Relaxed surfaces of TiV5C3 (C2/m)

Miller indices refer to the conventional cell with roughly a = 9.1 Å, b = 6.7 Å, c = 7.5 Å, beta = 115.0°. A slab's termination, or an adsorbate's site, needn't be the most stable one. Unless it was free, the lattice is the bulk crystal's, which may come from another functional.

A (10-1) slab with C3Ti3V3 beyond the crystal's formula (36 C, 14 Ti and 58 V atoms), relaxed in r2SCAN:
108
Lattice="8.9851 0 0 0 13.3287 0 0 0 25.5779" pbc="T T F"
Ti 1.73 1.019 7.43
Ti 4.236 3.142 7.995
V 7.692 3.232 8.131
V 1.498 3.29 8.143
Ti 4.363 10.044 8.064
V 1.595 10.05 8.203
C 5.99 3.343 9.106
C 1.45 0.051 9.241
C 1.467 6.742 9.166
C 0.031 10.052 9.231
C 7.433 0.017 9.344
C 4.498 0.094 9.349
V 8.928 5.42 9.28
C 4.484 6.752 9.268
C 7.451 6.808 9.267
C 5.921 10.039 9.273
V 2.984 5.407 9.366
V 5.979 5.411 9.407
V 3.011 12.081 9.371
V 8.926 1.389 9.509
C 0.06 3.406 9.46
C 2.93 3.405 9.49
V 2.959 8.045 9.518
C 2.976 10.073 9.509
V 8.965 12.049 9.504
V 3.002 1.398 9.615
V 0.02 8.068 9.572
V 5.93 8.063 9.639
V 5.904 12.045 9.56
V 5.978 1.368 9.678
V 4.541 3.503 10.706
Ti 7.472 10.068 10.664
V 1.471 3.453 10.836
Ti 7.433 3.508 10.754
V 1.458 10.082 10.798
V 4.457 10.114 10.81
Ti 1.462 6.514 11.343
V 4.47 6.567 11.401
V 7.471 6.637 11.374
Ti 1.469 13.297 11.375
V 7.474 13.267 11.445
V 4.478 13.177 11.47
V 5.966 1.991 12.6
V 2.978 1.993 12.692
V 8.953 1.988 12.745
C 4.47 3.339 12.716
C 5.985 6.654 12.734
V 2.97 8.649 12.673
V 5.99 8.649 12.696
V 8.938 8.651 12.725
C 2.974 0.001 12.818
C 5.992 0.012 12.804
C 8.944 0.01 12.844
C 7.465 3.332 12.789
V 5.977 4.676 12.833
C 2.97 6.663 12.76
C 8.938 6.653 12.774
C 1.465 10.004 12.781
C 4.48 9.989 12.797
C 7.465 9.997 12.789
C 1.474 3.325 12.862
V 2.967 4.671 12.886
V 2.975 11.344 12.905
V 5.991 11.342 12.853
V 8.94 11.344 12.882
V 8.964 4.673 12.978
V 7.456 6.726 14.133
V 1.467 6.816 14.108
V 7.458 0.028 14.204
V 1.475 0.097 14.177
Ti 4.482 0.151 14.235
Ti 4.475 6.696 14.203
V 4.473 3.211 14.742
Ti 7.497 3.156 14.824
V 1.487 9.879 14.768
V 4.487 9.912 14.78
V 1.403 3.161 14.872
Ti 7.457 9.925 14.914
V 8.952 5.296 15.9
V 0.014 11.931 15.939
V 2.943 5.267 15.962
V 0.041 7.948 16.018
V 5.924 11.925 16.006
C 3.015 3.259 16.088
C 5.885 3.258 16.118
V 6.003 5.276 16.069
V 5.964 7.944 16.074
C 2.969 9.92 16.069
V 2.986 11.948 16.06
V 2.961 1.258 16.212
V 8.951 1.254 16.171
C 1.446 6.57 16.229
C 7.497 6.648 16.234
V 2.934 7.912 16.207
V 6.002 1.245 16.298
C 4.495 6.614 16.337
C 5.914 9.941 16.347
C 0.024 9.954 16.305
C 1.46 13.241 16.31
C 7.479 13.185 16.311
C 4.477 13.252 16.412
C 8.939 3.321 16.472
V 4.447 3.374 17.435
V 7.238 3.432 17.447
V 4.35 9.943 17.375
Ti 1.582 9.949 17.514
Ti 1.708 3.523 17.583
Ti 4.215 5.646 18.148

A (10-1) slab with C3TiV3 beyond the crystal's formula (24 C, 8 Ti and 38 V atoms), relaxed in r2SCAN:
70
Lattice="6.6644 0 0 0 8.9851 0 0 0 27.7141" pbc="T T F"
Ti 0 7.417 7.415
V 0 1.468 7.566
C 3.332 4.486 8.548
C 0 3.032 8.586
C 3.332 1.487 8.692
C 0 5.962 8.705
C 3.332 7.48 8.696
C 0 8.928 8.714
V 2.002 2.972 8.858
V 4.662 2.972 8.858
V 2 5.998 8.909
V 4.664 5.998 8.909
V 2.018 8.975 8.904
V 4.646 8.975 8.904
V 0 4.473 10.022
Ti 0 1.489 10.136
V 0 7.5 10.145
Ti 3.332 4.462 10.726
V 3.332 1.499 10.801
V 3.332 7.473 10.797
C 3.332 0.026 12.15
C 0 1.488 12.148
V 1.343 2.989 12.131
V 5.321 2.989 12.131
C 0 4.481 12.103
V 1.341 5.967 12.092
V 5.323 5.967 12.092
V 1.347 8.971 12.091
V 5.317 8.971 12.091
C 3.332 2.962 12.211
C 3.332 5.956 12.174
C 0 7.468 12.152
V 3.332 1.481 13.546
Ti 3.332 7.487 13.543
V 3.332 4.473 13.556
Ti 0 1.464 14.171
V 0 4.478 14.158
V 0 7.47 14.168
C 0 2.995 15.54
C 0 5.989 15.503
C 3.332 1.483 15.563
V 1.991 2.984 15.622
V 4.673 2.984 15.622
C 3.332 4.47 15.611
V 1.989 5.961 15.584
V 4.676 5.961 15.584
C 3.332 7.463 15.566
C 0 8.925 15.564
V 1.985 8.965 15.623
V 4.679 8.965 15.623
V 0 1.478 16.917
V 0 7.452 16.914
Ti 0 4.489 16.989
V 3.332 1.451 17.569
Ti 3.332 7.462 17.579
V 3.332 4.478 17.692
V 1.332 2.953 18.805
V 5.333 2.953 18.805
V 1.314 8.961 18.81
V 5.35 8.961 18.81
V 1.33 5.979 18.856
V 5.335 5.979 18.856
C 3.332 0.023 19.001
C 0 1.471 19.018
C 3.332 2.989 19.009
C 0 7.464 19.022
C 3.332 5.919 19.128
C 0 4.465 19.166
V 3.332 7.483 20.148
Ti 3.332 1.534 20.3

A (10-1) slab with Ti4V14 beyond the crystal's formula (12 C, 8 Ti and 34 V atoms), relaxed in r2SCAN:
54
Lattice="6.6644 0 0 0 8.9851 0 0 0 25.5779" pbc="T T F"
Ti 0 1.457 7.542
Ti 3.332 4.48 8.038
V 3.332 1.565 8.115
V 3.332 7.33 8.247
V 0 4.576 8.302
V 0 7.304 8.351
C 3.332 0.041 9.27
C 3.332 2.968 9.406
V 1.347 8.974 9.446
V 5.317 8.974 9.446
C 0 1.492 9.452
V 1.352 2.988 9.543
V 5.313 2.988 9.543
V 1.576 5.934 9.601
V 5.088 5.934 9.601
V 3.332 1.469 10.761
V 3.332 4.42 10.827
Ti 3.332 7.528 10.77
V 0 4.472 11.263
V 0 7.481 11.285
Ti 0 1.423 11.465
C 0 6.033 12.692
V 1.984 5.977 12.729
V 4.681 5.977 12.729
C 3.332 1.473 12.767
C 0 2.972 12.789
V 1.984 2.972 12.789
V 4.681 2.972 12.789
C 3.332 4.472 12.811
C 3.332 7.465 12.789
V 1.984 8.953 12.848
V 4.681 8.953 12.848
C 0 8.897 12.886
Ti 0 4.522 14.113
V 0 1.472 14.315
V 0 7.448 14.293
V 3.332 1.525 14.751
V 3.332 4.476 14.817
Ti 3.332 7.402 14.808
V 1.576 0.01 15.977
V 5.088 0.01 15.977
V 1.352 2.957 16.035
V 5.313 2.957 16.035
C 0 4.453 16.126
V 1.347 5.956 16.132
V 5.317 5.956 16.132
C 3.332 2.976 16.172
C 3.332 5.903 16.308
V 0 7.626 17.227
V 0 1.368 17.276
V 3.332 7.6 17.331
Ti 3.332 1.464 17.54
V 3.332 4.379 17.462
Ti 0 4.487 18.036

A (10-1) slab with C4V8 beyond the crystal's formula (22 C, 6 Ti and 38 V atoms), relaxed in r2SCAN:
66
Lattice="6.6644 0 0 0 8.9851 0 0 0 27.7141" pbc="T T F"
V 0 1.509 7.621
C 0 3.181 8.603
C 3.332 4.513 8.613
C 0 8.811 8.589
C 3.332 1.491 8.723
C 3.332 7.485 8.697
V 1.993 2.981 8.886
V 4.671 2.981 8.886
V 1.992 0.012 8.951
V 4.672 0.012 8.951
V 1.986 6.005 8.995
V 4.678 6.005 8.995
Ti 0 1.509 10.092
V 0 4.479 10.108
V 0 7.506 10.106
V 3.332 1.495 10.817
Ti 3.332 4.464 10.756
V 3.332 7.455 10.782
V 1.345 8.956 12.006
V 5.32 8.956 12.006
C 0 1.479 12.106
V 1.343 2.991 12.092
V 5.321 2.991 12.092
C 0 4.486 12.147
V 1.34 5.98 12.085
V 5.324 5.98 12.085
C 0 7.47 12.136
C 3.332 0.026 12.165
C 3.332 2.95 12.229
C 3.332 5.967 12.204
V 3.332 1.472 13.556
V 3.332 4.469 13.551
Ti 3.332 7.504 13.571
Ti 0 1.447 14.143
V 0 4.482 14.163
V 0 7.479 14.158
C 0 2.984 15.51
C 0 6.001 15.485
C 0 8.925 15.549
C 3.332 1.481 15.578
V 1.992 2.971 15.629
V 4.672 2.971 15.629
C 3.332 4.465 15.567
V 1.989 5.96 15.622
V 4.675 5.96 15.622
C 3.332 7.472 15.608
V 1.988 8.98 15.708
V 4.677 8.98 15.708
V 0 1.496 16.932
V 0 7.456 16.897
Ti 0 4.487 16.958
V 3.332 1.445 17.608
V 3.332 4.472 17.606
Ti 3.332 7.442 17.622
V 1.346 2.946 18.72
V 5.318 2.946 18.72
V 1.339 5.97 18.828
V 5.326 5.97 18.828
V 1.34 8.939 18.763
V 5.325 8.939 18.763
C 0 1.466 19.017
C 0 7.46 18.991
C 3.332 0.14 19.125
C 0 4.438 19.101
C 3.332 5.77 19.111
V 3.332 7.442 20.093

A (10-1) slab (18 C, 6 Ti and 30 V atoms), relaxed in RPBE:
54
Lattice="6.7375 0 0 0 9.0567 0 0 0 24.3976" pbc="T T F"
Ti 0 7.419 7.374
V 0 1.648 7.521
V 0 4.547 7.545
C 3.369 4.52 8.549
C 0 0.002 8.582
C 3.369 1.485 8.678
C 3.369 7.549 8.674
V 2.038 3.007 8.786
V 4.699 3.007 8.786
C 0 3.091 8.801
C 0 6.01 8.817
V 2.039 6.027 8.834
V 4.699 6.027 8.834
V 2.039 9.043 8.92
V 4.699 9.043 8.92
V 0 7.573 10.114
Ti 0 1.496 10.155
V 0 4.525 10.196
V 3.369 1.51 10.816
Ti 3.369 4.503 10.756
V 3.369 7.535 10.817
V 1.361 9.048 12.148
V 5.376 9.048 12.148
C 3.369 0.011 12.18
C 0 1.501 12.199
V 1.361 3.01 12.249
C 3.369 2.99 12.218
V 5.376 3.01 12.249
C 0 4.52 12.244
V 1.358 6.029 12.199
C 3.369 6.029 12.199
V 5.379 6.029 12.199
C 0 7.537 12.153
V 3.369 1.491 13.582
V 3.369 4.523 13.581
Ti 3.369 7.555 13.642
Ti 0 1.505 14.243
V 0 7.533 14.202
V 0 4.485 14.284
V 2.039 3.015 15.477
V 4.699 3.015 15.477
C 0 6.048 15.58
V 2.039 6.031 15.563
V 4.699 6.031 15.563
C 0 8.967 15.597
V 2.038 9.051 15.611
V 4.699 9.051 15.611
C 3.369 1.516 15.72
C 3.369 4.509 15.723
C 0 2.999 15.815
C 3.369 7.538 15.848
V 0 1.353 16.876
V 0 7.511 16.853
Ti 0 4.639 17.023

A (10-1) slab with N added as an adsorbate (18 C, 1 N, 6 Ti and 30 V atoms), relaxed in RPBE with the first 36 atoms held:
55
Lattice="6.7375 0 0 0 9.0567 0 0 0 24.3976" pbc="T T F"
Ti 0 7.419 6.124
V 0 1.648 6.271
V 0 4.547 6.295
C 0 0.002 7.332
C 3.369 4.52 7.299
C 3.369 1.485 7.428
C 3.369 7.549 7.424
V 2.038 3.007 7.536
V 4.699 3.007 7.536
C 0 3.091 7.551
C 0 6.01 7.567
V 2.039 6.027 7.584
V 4.699 6.027 7.584
V 2.039 9.043 7.67
V 4.699 9.043 7.67
Ti 0 1.496 8.905
V 0 4.525 8.946
V 0 7.573 8.864
Ti 3.369 4.503 9.506
V 3.369 1.51 9.566
V 3.369 7.535 9.567
C 3.369 0.011 10.93
C 0 1.501 10.949
V 1.358 6.029 10.949
C 3.369 6.029 10.949
V 5.379 6.029 10.949
C 0 7.537 10.903
V 1.361 9.048 10.898
V 5.376 9.048 10.898
V 1.361 3.01 10.999
C 3.369 2.99 10.968
V 5.376 3.01 10.999
C 0 4.52 10.994
V 3.369 1.491 12.332
V 3.369 4.523 12.331
Ti 3.369 7.555 12.392
Ti 0 1.543 13.001
V 0 4.498 13.025
V 0 7.499 12.959
V 2.032 3.019 14.227
V 4.705 3.019 14.227
V 2.035 6.03 14.293
V 4.702 6.03 14.293
C 0 8.974 14.292
V 2.046 9.052 14.291
V 4.692 9.052 14.291
C 0 6.052 14.37
C 3.369 1.525 14.463
C 3.369 4.51 14.473
C 0 3.024 14.603
C 3.369 7.53 14.578
V 0 1.22 15.718
V 0 7.652 15.719
Ti 0 4.65 15.774
N 0 8.974 16.943

A (10-1) slab with N added as an adsorbate (18 C, 1 N, 6 Ti and 30 V atoms), relaxed in RPBE with the first 36 atoms held:
55
Lattice="6.7375 0 0 0 9.0567 0 0 0 24.3976" pbc="T T F"
Ti 0 7.419 6.124
V 0 1.648 6.271
V 0 4.547 6.295
C 0 0.002 7.332
C 3.369 4.52 7.299
C 3.369 1.485 7.428
C 3.369 7.549 7.424
V 2.038 3.007 7.536
V 4.699 3.007 7.536
C 0 3.091 7.551
C 0 6.01 7.567
V 2.039 6.027 7.584
V 4.699 6.027 7.584
V 2.039 9.043 7.67
V 4.699 9.043 7.67
Ti 0 1.496 8.905
V 0 4.525 8.946
V 0 7.573 8.864
Ti 3.369 4.503 9.506
V 3.369 1.51 9.566
V 3.369 7.535 9.567
C 3.369 0.011 10.93
C 0 1.501 10.949
V 1.358 6.029 10.949
C 3.369 6.029 10.949
V 5.379 6.029 10.949
C 0 7.537 10.903
V 1.361 9.048 10.898
V 5.376 9.048 10.898
V 1.361 3.01 10.999
C 3.369 2.99 10.968
V 5.376 3.01 10.999
C 0 4.52 10.994
V 3.369 1.491 12.332
V 3.369 4.523 12.331
Ti 3.369 7.555 12.392
Ti 0.021 1.54 12.995
V 0.017 4.502 13.022
V 0.011 7.497 12.959
V 2.053 2.985 14.209
V 4.717 3.037 14.233
V 4.716 5.995 14.281
V 2.053 6.063 14.286
C 6.721 8.983 14.264
V 4.696 9.053 14.299
C 0.014 6.054 14.363
C 3.411 1.518 14.482
C 0.019 3.028 14.549
C 3.37 4.507 14.466
C 3.439 7.523 14.607
V 2.054 9.037 14.572
V 0.158 1.304 15.676
V 0.194 7.621 15.671
Ti 0.049 4.631 15.759
N 1.06 9.015 16.518

A (10-1) slab with N added as an adsorbate (18 C, 1 N, 6 Ti and 30 V atoms), relaxed in RPBE with the first 36 atoms held:
55
Lattice="6.7375 0 0 0 9.0567 0 0 0 24.3976" pbc="T T F"
Ti 0 7.419 6.124
V 0 1.648 6.271
V 0 4.547 6.295
C 0 0.002 7.332
C 3.369 4.52 7.299
C 3.369 1.485 7.428
C 3.369 7.549 7.424
V 2.038 3.007 7.536
V 4.699 3.007 7.536
C 0 3.091 7.551
C 0 6.01 7.567
V 2.039 6.027 7.584
V 4.699 6.027 7.584
V 2.039 9.043 7.67
V 4.699 9.043 7.67
Ti 0 1.496 8.905
V 0 4.525 8.946
V 0 7.573 8.864
Ti 3.369 4.503 9.506
V 3.369 1.51 9.566
V 3.369 7.535 9.567
C 3.369 0.011 10.93
C 0 1.501 10.949
V 1.358 6.029 10.949
C 3.369 6.029 10.949
V 5.379 6.029 10.949
C 0 7.537 10.903
V 1.361 9.048 10.898
V 5.376 9.048 10.898
V 1.361 3.01 10.999
C 3.369 2.99 10.968
V 5.376 3.01 10.999
C 0 4.52 10.994
V 3.369 1.491 12.332
V 3.369 4.523 12.331
Ti 3.369 7.555 12.392
Ti 0.009 1.502 12.981
V 0.037 4.467 13.034
V 0.023 7.56 12.966
V 2.047 3.043 14.209
V 4.714 2.991 14.234
V 4.698 6.019 14.247
V 4.71 0.026 14.33
C 6.719 6.045 14.256
V 2.043 9.013 14.324
C 0.002 8.979 14.377
C 3.365 1.516 14.458
C 3.409 4.508 14.493
C 0.016 2.992 14.55
V 2.058 6.053 14.574
C 3.44 7.547 14.603
V 0.036 1.372 15.617
V 0.218 7.436 15.676
Ti 0.114 4.663 15.819
N 1.148 6.108 16.504

A (10-1) slab with H added as an adsorbate (18 C, 1 H, 6 Ti and 30 V atoms), relaxed in RPBE with the first 36 atoms held:
55
Lattice="6.7375 0 0 0 9.0567 0 0 0 24.3976" pbc="T T F"
Ti 0 7.419 6.124
V 0 1.648 6.271
V 0 4.547 6.295
C 0 0.002 7.332
C 3.369 4.52 7.299
C 3.369 1.485 7.428
C 3.369 7.549 7.424
V 2.038 3.007 7.536
V 4.699 3.007 7.536
C 0 3.091 7.551
C 0 6.01 7.567
V 2.039 6.027 7.584
V 4.699 6.027 7.584
V 2.039 9.043 7.67
V 4.699 9.043 7.67
Ti 0 1.496 8.905
V 0 4.525 8.946
V 0 7.573 8.864
Ti 3.369 4.503 9.506
V 3.369 1.51 9.566
V 3.369 7.535 9.567
C 3.369 0.011 10.93
C 0 1.501 10.949
V 1.358 6.029 10.949
C 3.369 6.029 10.949
V 5.379 6.029 10.949
C 0 7.537 10.903
V 1.361 9.048 10.898
V 5.376 9.048 10.898
V 1.361 3.01 10.999
C 3.369 2.99 10.968
V 5.376 3.01 10.999
C 0 4.52 10.994
V 3.369 1.491 12.332
V 3.369 4.523 12.331
Ti 3.369 7.555 12.392
Ti 0 1.504 12.988
V -0.001 4.471 13.042
V 0 7.546 12.968
V 2.036 3.012 14.229
V 4.701 3.013 14.229
C 0 6.047 14.315
V 2.044 6.024 14.261
V 4.693 6.024 14.262
V 2.037 9.048 14.348
V 4.699 9.048 14.348
C 0 8.978 14.354
C 3.368 1.514 14.467
C 3.368 4.505 14.483
C 0 2.984 14.579
C 3.368 7.535 14.594
V 6.736 1.345 15.628
V 6.736 7.463 15.648
Ti 0 4.685 15.801
H 0.005 6.191 16.999

A (10-1) slab with H added as an adsorbate (18 C, 1 H, 6 Ti and 30 V atoms), relaxed in RPBE with the first 36 atoms held:
55
Lattice="6.7375 0 0 0 9.0567 0 0 0 24.3976" pbc="T T F"
Ti 0 7.419 6.124
V 0 1.648 6.271
V 0 4.547 6.295
C 0 0.002 7.332
C 3.369 4.52 7.299
C 3.369 1.485 7.428
C 3.369 7.549 7.424
V 2.038 3.007 7.536
V 4.699 3.007 7.536
C 0 3.091 7.551
C 0 6.01 7.567
V 2.039 6.027 7.584
V 4.699 6.027 7.584
V 2.039 9.043 7.67
V 4.699 9.043 7.67
Ti 0 1.496 8.905
V 0 4.525 8.946
V 0 7.573 8.864
Ti 3.369 4.503 9.506
V 3.369 1.51 9.566
V 3.369 7.535 9.567
C 3.369 0.011 10.93
C 0 1.501 10.949
V 1.358 6.029 10.949
C 3.369 6.029 10.949
V 5.379 6.029 10.949
C 0 7.537 10.903
V 1.361 9.048 10.898
V 5.376 9.048 10.898
V 1.361 3.01 10.999
C 3.369 2.99 10.968
V 5.376 3.01 10.999
C 0 4.52 10.994
V 3.369 1.491 12.332
V 3.369 4.523 12.331
Ti 3.369 7.555 12.392
Ti 0 1.544 13.006
V 0 4.49 13.032
V 0 7.51 12.954
V 2.033 3.018 14.226
V 4.704 3.018 14.227
V 2.038 6.031 14.303
V 4.699 6.031 14.303
C 0 6.056 14.329
C 0 8.965 14.283
V 2.042 9.053 14.308
V 4.696 9.053 14.309
C 3.369 1.524 14.471
C 3.369 4.509 14.476
C 0 3.021 14.628
C 3.368 7.536 14.596
V 6.736 1.251 15.646
V 6.736 7.585 15.635
Ti -0.001 4.689 15.772
H 0.002 8.965 16.904

A (10-1) slab with OH added as an adsorbate (18 C, 1 H, 1 O, 6 Ti and 30 V atoms), relaxed in RPBE with the first 36 atoms held:
56
Lattice="6.7375 0 0 0 9.0567 0 0 0 24.3976" pbc="T T F"
Ti 0 7.419 6.124
V 0 1.648 6.271
V 0 4.547 6.295
C 0 0.002 7.332
C 3.369 4.52 7.299
C 3.369 1.485 7.428
C 3.369 7.549 7.424
V 2.038 3.007 7.536
V 4.699 3.007 7.536
C 0 3.091 7.551
C 0 6.01 7.567
V 2.039 6.027 7.584
V 4.699 6.027 7.584
V 2.039 9.043 7.67
V 4.699 9.043 7.67
Ti 0 1.496 8.905
V 0 4.525 8.946
V 0 7.573 8.864
Ti 3.369 4.503 9.506
V 3.369 1.51 9.566
V 3.369 7.535 9.567
C 3.369 0.011 10.93
C 0 1.501 10.949
V 1.358 6.029 10.949
C 3.369 6.029 10.949
V 5.379 6.029 10.949
C 0 7.537 10.903
V 1.361 9.048 10.898
V 5.376 9.048 10.898
V 1.361 3.01 10.999
C 3.369 2.99 10.968
V 5.376 3.01 10.999
C 0 4.52 10.994
V 3.369 1.491 12.332
V 3.369 4.523 12.331
Ti 3.369 7.555 12.392
Ti 0.006 1.509 12.991
V 6.734 4.474 13.042
V 6.736 7.538 12.968
V 2.033 3.014 14.242
V 4.701 3.013 14.23
V 2.046 6.019 14.229
V 4.695 6.017 14.244
C 0.002 6.057 14.332
C 0.003 8.975 14.342
V 2.037 9.041 14.372
V 4.704 9.045 14.353
C 3.368 1.512 14.472
C 3.368 4.504 14.469
C 6.736 2.985 14.587
C 3.371 7.525 14.587
V 6.731 1.33 15.635
V 6.734 7.488 15.673
Ti 6.733 4.699 15.811
O 0.103 6.191 17.24
H 0.829 6.294 17.876

A (10-1) slab with OH added as an adsorbate (18 C, 1 H, 1 O, 6 Ti and 30 V atoms), relaxed in RPBE with the first 36 atoms held:
56
Lattice="6.7375 0 0 0 9.0567 0 0 0 24.3976" pbc="T T F"
Ti 0 7.419 6.124
V 0 1.648 6.271
V 0 4.547 6.295
C 0 0.002 7.332
C 3.369 4.52 7.299
C 3.369 1.485 7.428
C 3.369 7.549 7.424
V 2.038 3.007 7.536
V 4.699 3.007 7.536
C 0 3.091 7.551
C 0 6.01 7.567
V 2.039 6.027 7.584
V 4.699 6.027 7.584
V 2.039 9.043 7.67
V 4.699 9.043 7.67
Ti 0 1.496 8.905
V 0 4.525 8.946
V 0 7.573 8.864
Ti 3.369 4.503 9.506
V 3.369 1.51 9.566
V 3.369 7.535 9.567
C 3.369 0.011 10.93
C 0 1.501 10.949
V 1.358 6.029 10.949
C 3.369 6.029 10.949
V 5.379 6.029 10.949
C 0 7.537 10.903
V 1.361 9.048 10.898
V 5.376 9.048 10.898
V 1.361 3.01 10.999
C 3.369 2.99 10.968
V 5.376 3.01 10.999
C 0 4.52 10.994
V 3.369 1.491 12.332
V 3.369 4.523 12.331
Ti 3.369 7.555 12.392
Ti 6.736 1.542 13.006
V 0.007 4.485 13.033
V 0.002 7.517 12.958
V 2.034 3.017 14.237
V 4.707 3.021 14.224
V 2.05 -0.001 14.268
V 4.702 0.003 14.284
V 2.04 6.042 14.325
V 4.704 6.035 14.305
C 0.004 6.057 14.324
C 0.006 8.965 14.297
C 3.372 1.525 14.464
C 3.369 4.512 14.477
C 0.002 3.009 14.636
C 3.375 7.549 14.593
V 6.731 1.242 15.671
V 6.721 7.573 15.664
Ti 6.722 4.696 15.775
O 0.107 8.942 17.171
H 0.883 8.908 17.754

A (10-1) slab with O added as an adsorbate (18 C, 1 O, 6 Ti and 30 V atoms), relaxed in r2SCAN with the first 33 atoms held:
55
Lattice="6.6644 0 0 0 8.9851 0 0 0 24.3067" pbc="T T F"
Ti 0 7.333 6.125
V 0 1.669 6.264
V 0 4.502 6.302
C 0 0.015 7.272
C 3.332 4.48 7.292
C 3.332 1.464 7.424
C 3.332 7.488 7.415
V 2.014 2.979 7.518
V 4.65 2.979 7.518
C 0 3.073 7.552
C 0 5.948 7.562
V 2.016 5.976 7.57
V 4.649 5.976 7.57
V 2.011 8.962 7.673
V 4.653 8.962 7.673
V 0 7.517 8.834
Ti 0 1.475 8.878
V 0 4.487 8.931
V 3.332 1.494 9.534
Ti 3.332 4.465 9.473
V 3.332 7.472 9.535
C 0 7.474 10.849
V 1.347 8.974 10.849
V 5.317 8.974 10.849
C 3.332 0.01 10.886
C 0 1.486 10.903
C 3.332 2.962 10.92
V 1.344 5.979 10.903
C 3.332 5.979 10.903
V 5.32 5.979 10.903
V 1.347 2.984 10.958
V 5.317 2.984 10.958
C 0 4.484 10.957
V 3.332 1.48 12.273
V 3.334 4.489 12.276
Ti 3.331 7.488 12.322
Ti 0 1.498 12.922
V 0.001 7.484 12.895
V 6.663 4.422 12.974
V 2.005 2.989 14.145
V 4.659 2.988 14.146
C 0 6.004 14.231
V 2.021 5.969 14.151
V 4.643 5.97 14.151
C 0 8.898 14.274
V 2.01 8.969 14.267
V 4.654 8.97 14.266
C 3.332 1.499 14.378
C 3.332 4.463 14.393
C 3.332 7.473 14.484
C 0 2.937 14.554
V 0 1.284 15.552
V 0 7.36 15.62
Ti 0 4.701 15.75
O 6.663 6.144 16.937

A (10-1) slab with O added as an adsorbate (18 C, 1 O, 6 Ti and 30 V atoms), relaxed in r2SCAN with the first 33 atoms held:
55
Lattice="6.6644 0 0 0 8.9851 0 0 0 24.3067" pbc="T T F"
Ti 0 7.333 6.125
V 0 1.669 6.264
V 0 4.502 6.302
C 0 0.015 7.272
C 3.332 4.48 7.292
C 3.332 1.464 7.424
C 3.332 7.488 7.415
V 2.014 2.979 7.518
V 4.65 2.979 7.518
C 0 3.073 7.552
C 0 5.948 7.562
V 2.016 5.976 7.57
V 4.649 5.976 7.57
V 2.011 8.962 7.673
V 4.653 8.962 7.673
V 0 7.517 8.834
Ti 0 1.475 8.878
V 0 4.487 8.931
V 3.332 1.494 9.534
Ti 3.332 4.465 9.473
V 3.332 7.472 9.535
C 0 7.474 10.849
V 1.347 8.974 10.849
V 5.317 8.974 10.849
C 3.332 0.01 10.886
C 0 1.486 10.903
C 3.332 2.962 10.92
V 1.344 5.979 10.903
C 3.332 5.979 10.903
V 5.32 5.979 10.903
V 1.347 2.984 10.958
V 5.317 2.984 10.958
C 0 4.484 10.957
V 3.332 1.471 12.275
V 3.331 4.485 12.273
Ti 3.332 7.495 12.326
Ti 0 1.537 12.939
V 0 7.442 12.886
V 0 4.444 12.966
V 2.004 3 14.142
V 4.659 3 14.141
V 2.02 0.001 14.194
V 4.645 0.001 14.194
V 2.012 5.987 14.228
V 4.652 5.987 14.227
C 0 8.887 14.205
C 0 6.006 14.252
C 3.332 1.517 14.377
C 3.332 4.475 14.393
C 3.332 7.481 14.492
C -0.001 2.986 14.579
V 0.001 1.179 15.604
V 6.663 7.551 15.604
Ti -0.001 4.661 15.685
O 6.664 8.866 16.865

A (10-1) slab with H added as an adsorbate (18 C, 1 H, 6 Ti and 30 V atoms), relaxed in r2SCAN with the first 33 atoms held:
55
Lattice="6.6644 0 0 0 8.9851 0 0 0 24.3067" pbc="T T F"
Ti 0 7.333 6.125
V 0 1.669 6.264
V 0 4.502 6.302
C 0 0.015 7.272
C 3.332 4.48 7.292
C 3.332 1.464 7.424
C 3.332 7.488 7.415
V 2.014 2.979 7.518
V 4.65 2.979 7.518
C 0 3.073 7.552
C 0 5.948 7.562
V 2.016 5.976 7.57
V 4.649 5.976 7.57
V 2.011 8.962 7.673
V 4.653 8.962 7.673
V 0 7.517 8.834
Ti 0 1.475 8.878
V 0 4.487 8.931
V 3.332 1.494 9.534
Ti 3.332 4.465 9.473
V 3.332 7.472 9.535
C 0 7.474 10.849
V 1.347 8.974 10.849
V 5.317 8.974 10.849
C 3.332 0.01 10.886
C 0 1.486 10.903
C 3.332 2.962 10.92
V 1.344 5.979 10.903
C 3.332 5.979 10.903
V 5.32 5.979 10.903
V 1.347 2.984 10.958
V 5.317 2.984 10.958
C 0 4.484 10.957
V 3.332 1.481 12.273
V 3.333 4.487 12.274
Ti 3.332 7.489 12.33
Ti 0.002 1.497 12.922
V 0.001 7.481 12.894
V 0 4.429 12.98
V 2.01 2.99 14.141
V 4.656 2.99 14.14
C 0 6.008 14.24
V 2.021 5.97 14.179
V 4.644 5.97 14.179
C 0.001 8.9 14.255
V 2.015 8.973 14.275
V 4.652 8.973 14.274
C 3.333 1.502 14.382
C 3.333 4.465 14.4
C 0.001 2.939 14.539
C 3.333 7.471 14.506
V 0 1.29 15.542
V 0.002 7.418 15.551
Ti 0 4.656 15.704
H 0.007 6.153 16.885

A (10-1) slab with H added as an adsorbate (18 C, 1 H, 6 Ti and 30 V atoms), relaxed in r2SCAN with the first 33 atoms held:
55
Lattice="6.6644 0 0 0 8.9851 0 0 0 24.3067" pbc="T T F"
Ti 0 7.333 6.125
V 0 1.669 6.264
V 0 4.502 6.302
C 0 0.015 7.272
C 3.332 4.48 7.292
C 3.332 1.464 7.424
C 3.332 7.488 7.415
V 2.014 2.979 7.518
V 4.65 2.979 7.518
C 0 3.073 7.552
C 0 5.948 7.562
V 2.016 5.976 7.57
V 4.649 5.976 7.57
V 2.011 8.962 7.673
V 4.653 8.962 7.673
V 0 7.517 8.834
Ti 0 1.475 8.878
V 0 4.487 8.931
V 3.332 1.494 9.534
Ti 3.332 4.465 9.473
V 3.332 7.472 9.535
C 0 7.474 10.849
V 1.347 8.974 10.849
V 5.317 8.974 10.849
C 3.332 0.01 10.886
C 0 1.486 10.903
C 3.332 2.962 10.92
V 1.344 5.979 10.903
C 3.332 5.979 10.903
V 5.32 5.979 10.903
V 1.347 2.984 10.958
V 5.317 2.984 10.958
C 0 4.484 10.957
V 3.332 1.474 12.272
V 3.331 4.484 12.274
Ti 3.331 7.493 12.332
Ti 0 1.533 12.945
V 0.001 7.449 12.88
V 0.001 4.447 12.968
V 2.007 2.995 14.138
V 4.657 2.995 14.135
C 0.001 6.01 14.237
V 2.016 5.981 14.23
V 4.65 5.981 14.227
C 0.001 8.88 14.201
V 2.018 8.981 14.232
V 4.648 8.981 14.23
C 3.333 1.512 14.384
C 3.333 4.469 14.396
C 3.333 7.477 14.514
C 0 2.994 14.582
V 6.663 7.51 15.535
V 6.663 1.223 15.552
Ti 0 4.671 15.684
H 0.004 8.88 16.795
